Relaxed structures: amorphous Ti56Ni32Fe12

A learned potential made each cell by melting and quenching, and DFT then relaxed it at 0 K.

A cell of the glass, with its volume free (12 Fe, 32 Ni and 56 Ti atoms), relaxed in r2SCAN:
100
Lattice="11.1848 0 0 0 11.1848 0 0 0 11.1848" pbc="T T T"
Ti 1.847 5.019 0.016
Ti 3.302 8.468 0.137
Ti 3.286 0.499 0.293
Ti 6.009 1.83 0.559
Ni 5.239 4.649 0.553
Ni 9.886 6.126 0.613
Ti 5.561 10.03 0.667
Fe 5.326 7.29 0.759
Ni 8.023 0.125 0.935
Ni 1.522 2.267 0.884
Ti 7.833 8.248 0.875
Ti 10.741 3.791 0.967
Ni 10.508 0.899 1.334
Ti 7.881 4.205 1.301
Ni 10.36 8.332 1.492
Ti 0.973 10.246 1.462
Ti 3.679 3.256 1.603
Ni 3.258 6.192 1.644
Ti 0.605 6.154 2.303
Fe 3.359 10.325 2.336
Ni 1.91 8.228 2.397
Ni 4.653 1.111 2.521
Fe 1.723 4.18 2.528
Ti 6.102 5.868 2.503
Ti 8.583 1.896 2.745
Ni 5.789 3.251 2.799
Ti 9.164 10.068 2.806
Ti 8.863 6.634 2.909
Ti 6.57 10.946 2.854
Ni 0.048 2.376 3.022
Ti 4.416 8.294 2.95
Ti 2.147 1.276 3.113
Ni 6.91 8.433 3.105
Ni 11.01 0.073 3.706
Ti 3.776 5.07 3.748
Ti 9.95 4.183 3.78
Fe 7.627 4.4 3.799
Ti 11.058 8.403 3.842
Ni 3.851 2.591 4.315
Fe 8.66 0.524 4.591
Ti 2.052 6.863 4.631
Ti 1.782 10.146 4.637
Ti 4.414 10.925 4.739
Ti 6.327 1.716 4.755
Ti 1.283 3.9 4.848
Ni 10.805 6.182 4.787
Ti 5.954 6.997 5.026
Ni 8.826 8.041 4.951
Ni 3.753 8.485 5.308
Ti 7.23 9.969 5.281
Fe 8.471 2.937 5.531
Ti 5.67 4.315 5.513
Ti 10.735 1.64 5.567
Ni 2.195 1.34 5.673
Ti 8.316 5.538 5.714
Ti 10.194 9.975 5.957
Ni 3.122 4.02 6.23
Ni 10.446 4.283 6.4
Ni 1.181 5.757 6.723
Ni 8.291 0.772 6.843
Ti 4.223 1.893 6.932
Ti 1.681 8.491 6.91
Ti 3.67 6.262 6.964
Ti 10.268 7.157 6.986
Ti 5.318 8.826 7.041
Fe 3.276 10.436 6.96
Ni 5.928 0.14 7.068
Ni 7.7 7.643 7.096
Ni 0.947 11.105 7.187
Ti 6.856 2.846 7.35
Ti 1.198 2.709 7.671
Ti 6.266 5.917 7.805
Ni 4.691 4.094 8.135
Ti 8.083 9.622 8.064
Ti 9.471 3.001 8.205
Fe 8.58 5.317 8.176
Ti 10.074 0.337 8.346
Ni 10.829 9.058 8.507
Ni 2.346 4.722 8.59
Ni 2.729 0.873 8.723
Ni 3.801 8.26 8.707
Ti 11.086 5.339 9.01
Ni 1.743 7.052 8.966
Ti 4.742 10.603 9.202
Ti 7.237 0.852 9.261
Fe 5.158 1.797 9.376
Ti 1.809 9.869 9.388
Ti 9.015 7.34 9.643
Ti 6.149 8.044 9.728
Fe 0.291 3.287 9.838
Ti 3.196 2.916 9.948
Ti 6.661 3.852 9.859
Ti 4.144 5.97 9.918
Ti 0.641 1.076 10.241
Ni 9.125 4.447 10.31
Fe 7.539 9.859 10.293
Ti 9.854 10.074 10.806
Ti 9.091 1.942 10.888
Fe 7.209 6.083 10.924
Ti 0.569 7.708 10.892

A cell of the glass, with its volume free (12 Fe, 32 Ni and 56 Ti atoms), relaxed in r2SCAN:
100
Lattice="11.1935 0 0 0 11.1935 0 0 0 11.1935" pbc="T T T"
Ti 7.335 2.436 0.096
Fe 3.907 5.548 0.316
Ni 0.231 7.127 0.272
Fe 3.38 1.456 0.442
Ti 3.6 10.394 0.505
Ni 9.693 2.131 0.937
Ti 5.506 8.299 0.88
Fe 0.993 9.715 1.043
Ni 8.461 4.428 1.127
Ti 2.44 7.821 1.29
Fe 1.073 2.596 1.425
Ti 9.827 8.797 1.527
Ti 5.481 1.382 1.845
Ti 1.452 5.213 1.839
Ni 5.924 4.31 1.863
Ti 3.594 3.435 2.009
Fe 10.048 6.039 2.013
Ni 10.812 0.392 2.135
Ni 7.628 9.314 2.172
Ti 7.38 6.495 2.297
Ti 8.252 0.546 2.37
Ti 4.356 6.268 2.543
Ni 5.535 10.363 2.509
Ti 2.458 0.767 2.645
Fe 0.344 7.545 2.675
Ti 10.314 3.548 2.773
Ti 7.534 3.215 3.058
Ti 3.705 9.119 3.407
Ti 0.721 9.749 3.488
Ni 5.964 7.939 3.59
Fe 1.233 3.094 3.744
Ni 5.082 2.736 3.872
Ni 8.751 5.221 3.938
Fe 2.186 7.17 3.91
Ti 9.159 7.795 3.946
Ni 9.424 10.334 4.071
Ni 0.206 5.48 4.193
Ti 2.86 4.882 4.391
Ti 10.99 1.176 4.493
Ti 5.768 4.979 4.483
Ti 4.886 0.37 4.623
Ti 7.079 9.804 4.659
Ni 2.443 11.007 5.006
Ti 7.607 1.53 5.063
Ti 3.008 2.301 5.132
Ni 0.078 7.822 5.146
Fe 9.725 3.276 5.258
Ni 7.403 6.813 5.421
Ti 4.367 7.029 5.367
Ti 2.181 8.743 5.807
Ni 0.08 10.23 5.96
Ti 0.858 3.597 6.144
Ti 9.957 6.047 6.096
Ti 7.739 4.486 6.186
Ni 4.436 9.613 6.228
Fe 9.021 8.553 6.395
Ti 5.378 2.88 6.61
Ti 1.612 6.194 6.569
Ti 8.995 10.91 6.556
Fe 3.538 4.747 6.706
Ni 10.32 1.699 6.996
Ti 6.334 8.306 7.003
Ti 6.284 0.083 7.103
Ni 3.904 0.59 7.087
Ti 1.451 0.912 7.057
Ni 5.752 5.794 7.164
Ti 7.983 2.201 7.616
Ti 11.082 8.261 7.747
Ni 2.258 9.911 7.784
Ni 3.04 2.718 7.892
Ti 10.179 4.136 8.034
Ti 3.531 7.508 7.987
Ti 8.205 6.47 8.231
Ni 1.541 4.586 8.455
Ti 10.876 10.85 8.726
Ti 8.18 9.272 8.849
Ni 0.686 2.357 8.856
Ti 6.586 4.029 8.856
Ni 10.814 6.271 9.027
Ti 4.609 9.874 9.047
Ti 4.191 4.988 9.119
Ni 7.623 0.418 9.206
Fe 6.053 7.361 9.227
Ni 2.615 0.591 9.317
Ti 4.908 1.582 9.391
Ti 9.695 1.877 9.771
Ni 8.669 4.258 9.882
Ti 1.655 9.126 9.954
Ni 10.248 8.682 10.104
Ti 1.865 6.163 10.156
Ni 3.833 7.702 10.34
Ti 2.422 3.235 10.444
Ti 9.098 6.503 10.924
Ni 5.026 3.338 11.019
Ti 10.959 4.253 11.033
Ti 6.377 5.658 11.029
Ti 0.895 0.742 11.07
Ni 7.679 8.365 11.061
Ti 6.477 10.793 11.13
Ti 9.331 10.751 11.133

A cell of the glass, with its volume free (12 Fe, 32 Ni and 56 Ti atoms), relaxed in r2SCAN:
100
Lattice="11.1974 0 0 0 11.1974 0 0 0 11.1974" pbc="T T T"
Ni 9.942 0.369 0.048
Ti 3.176 5.565 0.216
Fe 5.356 6.334 0.349
Ni 0.601 7.327 0.253
Ti 10.722 2.658 0.462
Ni 7.687 10.327 0.459
Ti 9.461 6.204 0.654
Ti 5.528 9.17 0.884
Ni 0.482 9.802 0.854
Ti 3.021 10.548 0.882
Ni 8.514 3.577 1.053
Ti 2.598 2.466 1.259
Ti 2.915 7.981 1.274
Ni 1.131 4.507 1.421
Ti 7.695 1.392 1.624
Ti 5.583 3.832 1.709
Ti 5.053 0.842 1.839
Fe 0.716 0.717 1.95
Ni 7.435 5.646 2.029
Ti 7.849 8.155 2.115
Fe 10.427 8.175 2.256
Ti 9.603 10.528 2.255
Ni 9.793 1.969 2.657
Ti 10.189 4.496 2.673
Ti 0.91 6.548 2.726
Ti 5.075 6.771 2.691
Ni 6.892 10.626 2.885
Ni 3.884 2.561 3.25
Ti 3.035 4.763 3.167
Ti 1.251 9.537 3.164
Ti 4.528 9.538 3.247
Ti 1.056 2.769 3.56
Ti 7.892 3.554 3.611
Ti 2.717 0.5 3.858
Fe 6.078 1.825 3.886
Ni 2.916 7.349 3.914
Fe 11.02 0.566 4.143
Ti 9.541 6.826 4.096
Ni 5.358 4.232 4.247
Fe 7.32 8.974 4.442
Ti 6.887 6.111 4.531
Ti 8.247 0.814 4.642
Ti 9.842 9.5 4.721
Ni 0.545 7.889 4.842
Ni 9.989 2.799 4.988
Ti 0.295 4.978 5.093
Fe 5.395 8.021 5.342
Ti 5.503 11.191 5.443
Ti 3.817 2.456 5.648
Ti 4.016 5.801 5.616
Ti 3.117 9.128 5.554
Ni 8.847 4.887 5.708
Ni 1.072 10.413 5.709
Ti 6.66 2.933 6.007
Ti 0.819 1.773 6.229
Ni 2.199 4.12 6.236
Ni 8.162 7.43 6.156
Ni 9.994 0.322 6.466
Ni 3.115 0.302 6.644
Fe 10.321 6.757 6.729
Ti 7.846 9.923 6.717
Fe 6.275 5.496 6.773
Ti 1.501 6.927 6.795
Ti 10.892 9.115 7.213
Ti 9.191 2.739 7.335
Ni 4.896 9.756 7.441
Ni 7.603 0.97 7.495
Ni 4.659 3.787 7.479
Ni 3.912 7.387 7.494
Ti 0.043 4.413 7.729
Ti 6.348 7.827 7.694
Fe 2.287 9.136 7.816
Ni 0.998 0.044 8.072
Ti 8.373 5.69 8.145
Ti 5.375 1.363 8.176
Ti 2.502 2.242 8.255
Ti 2.778 5.037 8.424
Ni 6.886 3.487 8.521
Ni 8.76 8.393 8.499
Fe 10.931 2.121 8.936
Ti 9.804 11.082 8.865
Ti 10.761 6.984 9.036
Ti 3.391 10.851 9.105
Ti 5.309 5.898 9.181
Ti 6.819 10.103 9.357
Ni 2.21 7.062 9.471
Ni 9.409 4.086 9.754
Ti 4.293 8.379 9.844
Ti 8.141 1.803 9.948
Ti 1.204 9.245 9.893
Ti 4.569 3.581 10.056
Ni 1.889 3.274 10.264
Ti 0.433 5.011 10.427
Ti 1.164 0.758 10.542
Ti 7.206 7.488 10.539
Ni 3.711 1.505 10.567
Ni 5.431 0.017 10.712
Ti 7.195 4.632 10.702
Ti 9.536 8.924 10.944
Fe 6.229 2.273 11.113

A cell of the glass, with its volume free (12 Fe, 32 Ni and 56 Ti atoms), relaxed in r2SCAN:
100
Lattice="11.2066 0 0 0 11.2066 0 0 0 11.2066" pbc="T T T"
Ni 7.868 5.744 0.027
Ti 3.203 3.122 0.054
Ti 8.617 10.149 0.26
Ni 7.502 1.179 0.369
Ni 3.603 6.678 0.365
Ti 5.016 0.229 0.684
Ti 10.41 5.272 0.683
Ti 0.241 2.748 0.939
Ti 1.296 7.515 0.882
Ni 1.693 4.986 1.197
Ti 6.375 3.461 1.276
Ti 5.824 6.589 1.337
Ti 2.377 0.995 1.395
Fe 4.216 4.639 1.475
Ni 8.971 2.779 1.749
Ti 3.622 9.012 1.71
Ni 8.318 7.456 1.757
Ti 10.346 8.688 2.015
Ti 10.105 0.432 2.067
Fe 4.49 2.172 2.146
Ti 6.546 9.184 2.057
Ti 1.307 10.243 2.47
Ti 7.252 0.848 2.698
Ti 8.376 5.086 2.701
Fe 10.843 6.393 2.805
Ti 2.952 6.27 2.957
Fe 11.047 3.987 3.068
Ni 4.853 10.818 3.094
Fe 8.529 9.895 3.15
Ti 2.423 3.295 3.254
Ni 1.495 8.118 3.425
Fe 6.972 3.249 3.579
Ti 5.207 4.693 3.625
Ni 6.39 7.066 3.692
Fe 2.818 0.707 3.807
Ti 0.497 1.284 4.214
Ti 8.607 7.562 4.235
Ni 10.713 9.905 4.159
Ti 9.151 2.764 4.323
Ti 4.362 8.412 4.299
Ti 5.033 1.76 4.469
Ni 1.109 5.494 4.545
Ni 9.018 0.318 4.755
Ti 6.634 10.183 4.836
Ni 9.903 5.425 4.851
Ti 2.001 9.95 5.248
Ti 11.196 7.717 5.35
Ti 7.437 4.997 5.476
Ni 4.812 6.277 5.466
Ni 2.524 7.206 5.455
Ni 7.185 1.85 5.58
Ni 4.285 10.779 5.577
Ti 0.288 3.585 5.786
Ti 2.981 4.699 5.877
Fe 5.219 3.499 6.04
Ni 8.775 9.209 6.027
Ti 2.67 1.71 6.055
Ti 6.662 7.601 6.423
Ti 10.762 10.633 6.457
Ni 9.605 1.91 6.614
Ni 9.188 6.862 6.725
Ni 9.41 4.454 7.011
Ti 4.05 8.78 7.02
Ti 7.963 0.168 7.082
Fe 1.571 8.484 7.191
Ni 0.65 1.38 7.312
Fe 6.242 9.759 7.349
Ti 5.239 0.824 7.392
Ti 0.585 5.798 7.547
Ti 5.411 5.24 7.612
Ti 7.385 3.121 7.688
Ni 3.281 6.548 7.669
Ni 1.628 3.587 7.924
Ti 1.983 10.655 8.146
Ti 3.822 3.09 8.321
Ti 10.909 8.381 8.274
Ti 8.234 8.863 8.496
Ti 10.494 2.988 8.646
Ti 7.786 5.981 8.612
Ti 10.176 11.203 8.964
Ni 4.299 10.05 9.091
Ni 8.101 1.352 9.176
Ti 5.523 7.603 9.198
Ni 9.898 5.374 9.348
Ti 2.531 8.246 9.531
Ti 2.818 5.455 9.72
Ti 6.512 10.578 9.736
Fe 3.758 1.03 9.775
Ti 1.356 1.46 9.889
Ti 5.831 2.213 10.006
Ni 0.617 6.678 10.005
Ni 0.808 4.178 10.155
Ti 5.639 4.941 10.31
Ti 8.471 3.475 10.598
Ti 9.624 7.596 10.71
Ni 7.221 8.147 10.82
Ni 9.872 1.285 10.918
Ti 0.263 9.985 11.023
Ni 2.676 10.278 10.961
Fe 4.814 8.777 11.102

A cell of the glass, with its volume free (12 Fe, 32 Ni and 56 Ti atoms), relaxed in r2SCAN:
100
Lattice="11.207 0 0 0 11.207 0 0 0 11.207" pbc="T T T"
Fe 3.627 4.064 0.112
Ni 8.548 5.507 0.225
Ti 1.676 10.705 0.587
Ti 3.135 6.177 1.099
Ti 4.042 8.84 1.121
Ti 6.608 7.853 1.182
Ti 6.385 10.642 1.209
Ti 10.883 1.895 1.312
Ti 9.442 7.412 1.292
Fe 6.488 1.689 1.395
Ni 8.598 3.122 1.443
Ni 1.335 4.377 1.375
Ti 1.171 8.191 1.369
Ti 2.377 2.106 1.601
Ni 4.147 0.54 1.793
Ni 6.984 4.935 1.87
Ti 10.249 10.092 1.883
Ti 4.808 3.484 2.045
Ti 10.221 4.835 2.209
Fe 0.909 0.34 2.894
Ti 8.512 0.92 2.874
Ni 0.901 6.341 2.911
Ti 5.171 6.169 3.182
Ti 7.963 9.17 3.239
Ti 2.932 10.319 3.24
Ni 0.776 3.044 3.328
Fe 3.124 7.578 3.283
Fe 5.212 9.025 3.375
Ti 5.648 1.033 3.53
Ti 7.948 6.333 3.5
Ti 2.635 4.703 3.646
Ni 9.493 3.018 3.81
Ti 7.095 3.459 3.812
Ni 1.061 8.864 3.871
Ti 10.241 7.515 4.029
Ti 2.96 1.894 4.302
Ni 10.314 10.327 4.383
Ni 4.801 3.821 4.646
Ti 10.945 1.458 4.772
Ni 6.727 10.612 4.842
Ti 10.976 4.738 5.064
Ni 8.636 4.68 5.302
Ni 6.393 5.716 5.392
Ni 4.119 6.195 5.404
Fe 3.183 8.583 5.41
Ti 1.702 6.66 5.555
Ti 5.934 8.2 5.58
Ni 1.479 3.358 5.736
Ti 4.35 10.675 5.658
Ti 7.994 1.365 5.818
Fe 5.668 1.818 5.789
Ti 1.7 10.983 5.759
Ti 8.642 9.713 6.042
Ti 0.117 8.95 6.228
Fe 3.543 1.667 6.626
Ti 8.205 6.832 6.605
Ni 10.568 6.682 6.668
Fe 10.556 0.269 6.848
Ti 3.525 4.282 6.816
Ti 6.916 4.011 6.88
Ti 9.956 2.776 7.07
Ti 6.361 10.756 7.409
Fe 2.302 9.265 7.451
Ni 3.16 6.956 7.581
Ti 1.333 1.871 7.666
Ni 9.27 4.877 7.707
Ni 4.685 8.846 7.722
Ni 7.316 8.617 8.042
Ti 0.592 4.752 8.123
Ti 5.65 6.478 8.061
Ti 5.632 2.119 8.173
Ni 9.766 8.874 8.173
Ti 8.889 0.112 8.436
Ti 3.48 0.045 8.496
Ti 0.796 7.461 8.521
Ni 8.123 2.431 8.725
Ti 0.576 10.392 8.774
Ni 3.175 2.9 8.883
Ni 5.111 4.237 9.138
Ni 7.44 5.017 9.172
Ni 10.633 1.813 9.305
Ti 9.422 6.738 9.376
Ti 2.987 5.549 9.466
Ti 2.728 8.613 9.929
Ti 5.711 9.355 9.902
Ni 6.438 0.584 9.992
Fe 1.693 1.026 10.127
Fe 4.58 7.274 10.139
Ni 7.244 7.269 10.125
Ti 9.714 3.873 10.181
Ti 1.345 3.257 10.39
Ti 8.55 9.409 10.598
Ni 11.006 8.676 10.651
Ni 10.538 11.095 10.733
Ti 4.406 1.904 10.795
Ti 6.909 3.267 10.818
Ni 3.993 10.778 10.829
Ti 0.464 5.934 10.929
Ti 8.565 1.101 11.124
Ti 5.67 5.579 11.142

A cell of the glass, with its volume free (12 Fe, 32 Ni and 56 Ti atoms), relaxed in r2SCAN:
100
Lattice="11.2033 0 0 0 11.2033 0 0 0 11.2033" pbc="T T T"
Ti 2.097 2.551 0.126
Ti 0.642 7.044 0.073
Ni 9.733 10.09 0.145
Fe 5.171 10.601 0.093
Ti 7.873 6.012 0.424
Ti 2.648 0.001 0.457
Fe 3.708 4.37 0.518
Fe 3.004 6.548 0.475
Fe 2.671 8.859 0.482
Ti 7.164 8.996 0.685
Ni 6.24 4.303 0.986
Ni 9.518 7.774 0.997
Fe 10.066 5.246 1.09
Ti 8.868 0.714 1.382
Fe 0.182 0.36 1.457
Ti 5.28 6.565 1.514
Ni 6.724 2.035 1.643
Ti 1.418 4.846 1.69
Ti 0.49 9.283 1.696
Ti 10.918 2.598 1.892
Ni 4.488 0.602 2.191
Ti 4.578 9.292 2.169
Ti 8.392 3.802 2.279
Ni 6.796 10.935 2.316
Ni 2.058 1.551 2.44
Ti 4.057 2.962 2.388
Ti 2.377 7.411 2.714
Ti 10.763 6.795 2.826
Ti 9.189 9.504 2.902
Ni 3.498 5.227 3.047
Ni 2.347 10.261 2.997
Ni 6.752 8.695 3.233
Ti 7.996 6.635 3.27
Ni 10.551 4.379 3.549
Ti 6.02 4.61 3.605
Ti 8.982 1.583 3.842
Ni 5.023 7.039 3.823
Ti 0.274 0.474 3.889
Ti 6.219 1.724 4.009
Ti 1.818 3.434 4.24
Ni 5.138 10.495 4.244
Ni 1.325 5.901 4.434
Ti 3.29 0.874 4.568
Ti 0.278 8.618 4.589
Fe 4.283 3.192 4.686
Fe 8.286 3.836 4.699
Ti 7.436 10.496 4.935
Fe 8.929 8.158 4.998
Ti 3.295 8.774 4.953
Ti 3.806 5.524 5.43
Ni 9.804 10.628 5.441
Ti 10.077 5.988 5.469
Ni 1.446 10.501 5.537
Fe 7.29 5.859 5.564
Ti 6.362 7.946 5.638
Ti 10.576 3.097 5.671
Ni 1.443 1.836 6.144
Ni 6.223 3.653 6.057
Ni 5.352 1.317 6.244
Ti 8.038 1.565 6.351
Ni 1.532 4.332 6.599
Ti 4.998 10.089 6.715
Ti 1.569 6.712 6.828
Ni 3.135 0.325 6.995
Ti 3.594 2.943 6.998
Ni 4.054 7.648 7.023
Ni 7.991 9.398 7.081
Ti 10.529 8.803 7.173
Ti 11.108 0.458 7.271
Ti 8.551 4.231 7.322
Ti 5.858 5.729 7.514
Fe 10.669 5.383 7.559
Ti 8.373 6.989 7.587
Ti 2.073 9.475 7.578
Ni 3.527 5.318 7.946
Fe 6.823 0.244 8.006
Ti 6.274 2.815 8.432
Ti 0.032 3.131 8.403
Ni 8.96 2.023 8.554
Ti 9.12 10.802 8.781
Ti 2.018 1.153 8.915
Ni 0.358 7.396 8.869
Ti 6.257 9.135 8.934
Ti 4.711 0.599 8.996
Ti 3.017 7.477 9.328
Ni 3.693 3.177 9.38
Ni 7.351 4.801 9.422
Ni 3.438 9.863 9.542
Ti 1.878 4.922 9.727
Ti 9.923 5.511 9.687
Ni 6.867 7.128 9.857
Ti 9.207 8.329 9.9
Ti 0.649 9.787 9.907
Ti 4.983 5.337 10.117
Ti 7.251 0.454 10.451
Ti 10.763 1.228 10.495
Ti 8.459 3.081 10.759
Ni 0.008 3.775 10.845
Ni 4.888 8.185 10.904
Ti 5.149 2.323 11.12
